Relaxed structures: Hg0.1875Cd0.8125S/Hg0.1875Mg0.8125Se on InP(001)

Each layer is strained to the substrate's lattice, and an alloy is one quasirandom cell.

A superlattice of the two layers (Cd20Hg8Mg20S24Se24), relaxed in r2SCAN:
96
Lattice="8.3226 0 0 0 8.3226 0 0 0 35.8129" pbc="T T T"
Hg 0 0 0.671
Cd 4.161 0 0.673
Cd 0 4.161 0.709
Cd 4.161 4.161 0.706
S 2.097 0 2.165
S 6.226 0 2.165
S 2.082 4.161 2.171
S 6.241 4.161 2.17
Cd 2.088 2.078 3.631
Cd 6.235 2.079 3.632
Cd 2.088 6.244 3.631
Cd 6.235 6.244 3.632
S 0 2.08 5.08
S 4.161 2.081 5.105
S 0 6.242 5.08
S 4.161 6.242 5.105
Hg 0 0 6.58
Cd 4.161 0 6.566
Hg 0 4.161 6.582
Cd 4.161 4.161 6.566
S 2.098 0 8.055
S 6.225 0 8.055
S 2.099 4.161 8.057
S 6.224 4.161 8.057
Cd 2.082 2.078 9.517
Cd 6.241 2.079 9.516
Cd 2.083 6.244 9.517
Cd 6.24 6.244 9.517
S 0 2.094 10.974
S 4.162 2.072 10.985
S 0 6.229 10.974
S 4.162 6.249 10.986
Cd 4.162 4.161 12.433
Hg 0 0 12.459
Cd 4.161 0 12.457
Cd 0 4.161 12.459
S 2.096 0 13.946
S 6.227 0 13.946
S 2.09 4.161 13.906
S 6.234 4.161 13.906
Cd 2.083 2.093 15.388
Cd 6.239 2.093 15.388
Cd 2.084 6.23 15.388
Cd 6.239 6.23 15.388
S 0 2.15 16.843
S 0 6.173 16.843
S 4.161 2.089 16.873
S 4.161 6.233 16.873
Mg 4.161 0 18.156
Mg 0 4.161 18.242
Mg 4.161 4.161 18.199
Hg 0 0 18.288
Se 2.097 4.161 19.715
Se 6.226 4.161 19.715
Se 2.192 0 19.781
Se 6.13 0 19.781
Mg 2.122 2.103 21.231
Mg 6.201 2.103 21.231
Mg 2.122 6.22 21.231
Mg 6.201 6.22 21.231
Se 0 2.081 22.646
Se 0 6.241 22.646
Se 4.161 2.087 22.781
Se 4.161 6.236 22.781
Hg 0 0 24.311
Mg 4.161 0 24.265
Hg 0 4.161 24.316
Mg 4.161 4.161 24.27
Se 2.164 0 25.868
Se 6.158 0 25.868
Se 2.167 4.161 25.863
Se 6.156 4.161 25.863
Mg 2.107 2.082 27.346
Mg 6.215 2.082 27.346
Mg 2.107 6.24 27.346
Mg 6.215 6.24 27.346
Se 0 2.158 28.787
Se 0 6.165 28.787
Se 4.161 2.083 28.88
Se 4.161 6.24 28.88
Hg 0 0 30.362
Mg 4.161 0 30.361
Mg 0 4.161 30.378
Mg 4.161 4.161 30.378
Se 2.154 0 31.942
Se 6.169 0 31.941
Se 2.079 4.161 31.874
Se 6.244 4.161 31.874
Mg 2.089 2.1 33.396
Mg 6.234 2.1 33.396
Mg 2.089 6.223 33.396
Mg 6.234 6.223 33.396
Se 0 2.108 34.862
Se 4.161 2.093 34.884
Se 0 6.215 34.862
Se 4.161 6.23 34.884
